Relaxed crystal structures

Ti4GeSi7 (P-1), relaxed in r2SCAN+rVV10:
{"group": "P-1", "cell": {"a": 7.144, "b": 7.885, "c": 7.919, "alpha": 89.75, "beta": 63.19, "gamma": 63.06}, "sites": [["Ti", "2i", 0.0041, 0.2909, 0.4469], ["Ti", "2i", 0.2475, 0.708, 0.051], ["Ti", "2i", 0.2576, 0.2906, 0.9483], ["Ti", "2i", 0.4926, 0.7079, 0.5528], ["Ge", "2i", 0.0748, 0.3802, 0.7201], ["Si", "2i", 0.0621, 0.9992, 0.6249], ["Si", "2i", 0.1747, 0.6227, 0.7819], ["Si", "2i", 0.1875, -0.0003, 0.8752], ["Si", "2i", 0.3129, 0.9994, 0.1247], ["Si", "2i", 0.3281, 0.3772, 0.2204], ["Si", "2i", 0.4292, 0.6134, 0.2783], ["Si", "2i", 0.4366, 0.0002, 0.3748]]}

Ti2GeC (P63/mmc), relaxed in r2SCAN+rVV10:
{"group": "P6_3/mmc", "cell": {"a": 3.077, "c": 12.884}, "sites": [["Ti", "4f", "1/3", "2/3", 0.5895], ["Ge", "2c", "1/3", "2/3", 0.25], ["C", "2a", 0, 0, 0]]}

Ti2GaN (P63/mmc), relaxed in r2SCAN+rVV10:
{"group": "P6_3/mmc", "cell": {"a": 2.99, "c": 13.222}, "sites": [["Ti", "4f", "1/3", "2/3", 0.5871], ["Ga", "2c", "1/3", "2/3", 0.25], ["N", "2a", 0, 0, 0]]}

Ti3Ge (I-4), relaxed in r2SCAN+rVV10:
{"group": "I-4", "cell": {"a": 10.175, "c": 5.125}, "sites": [["Ti", "8g", 0.0283, 0.1438, 0.2309], ["Ti", "8g", 0.0835, 0.6076, 0.0381], ["Ti", "8g", 0.184, 0.7166, 0.4924], ["Ge", "8g", 0.0371, 0.2086, 0.7255]]}

Ti3Ge (I-4), relaxed in LDA:
{"group": "I-4", "cell": {"a": 10.011, "c": 5.025}, "sites": [["Ti", "8g", 0.0268, 0.1429, 0.2299], ["Ti", "8g", 0.0813, 0.6071, 0.0374], ["Ti", "8g", 0.1855, 0.717, 0.4875], ["Ge", "8g", 0.0357, 0.2101, 0.7242]]}

Ti6Ge5 (Ibam), relaxed in r2SCAN+rVV10:
{"group": "Ibam", "cell": {"a": 7.913, "b": 16.841, "c": 5.192}, "sites": [["Ti", "8g", 0, 0.3087, 0.25], ["Ti", "8j", 0.1132, 0.142, 0], ["Ti", "8j", 0.242, 0.4371, 0], ["Ge", "4a", 0, 0, 0.25], ["Ge", "8j", 0.0974, 0.5677, 0], ["Ge", "8j", 0.2006, 0.7891, 0]]}

TiSi2 (Cmcm), relaxed in r2SCAN+rVV10:
{"group": "Cmcm", "cell": {"a": 3.521, "b": 13.458, "c": 3.563}, "sites": [["Ti", "4c", 0, 0.1029, 0.25], ["Si", "4c", 0, 0.4414, 0.25], ["Si", "4c", 0, 0.7504, 0.25]]}

Ti2C (Fd-3m), relaxed in r2SCAN+rVV10:
{"group": "Fd-3m", "origin": 2, "cell": {"a": 8.599}, "sites": [["Ti", "32e", 0.244, 0.244, 0.244], ["C", "16c", 0, 0, 0]]}

Ti2AlN (P63/mmc), relaxed in r2SCAN+rVV10:
{"group": "P6_3/mmc", "cell": {"a": 2.97, "c": 13.601}, "sites": [["Ti", "4f", "1/3", "2/3", 0.5857], ["Al", "2c", "1/3", "2/3", 0.25], ["N", "2a", 0, 0, 0]]}

Ti3GeC2 (P63/mmc), relaxed in r2SCAN+rVV10:
{"group": "P6_3/mmc", "cell": {"a": 3.084, "c": 17.762}, "sites": [["Ti", "2a", 0, 0, 0], ["Ti", "4f", "1/3", "2/3", 0.133], ["Ge", "2b", 0, 0, 0.25], ["C", "4f", "1/3", "2/3", 0.572]]}

TiC (Fm-3m), relaxed in r2SCAN+rVV10:
{"group": "Fm-3m", "cell": {"a": 4.321}, "sites": [["Ti", "4a", 0, 0, 0], ["C", "4b", 0.5, 0.5, 0.5]]}
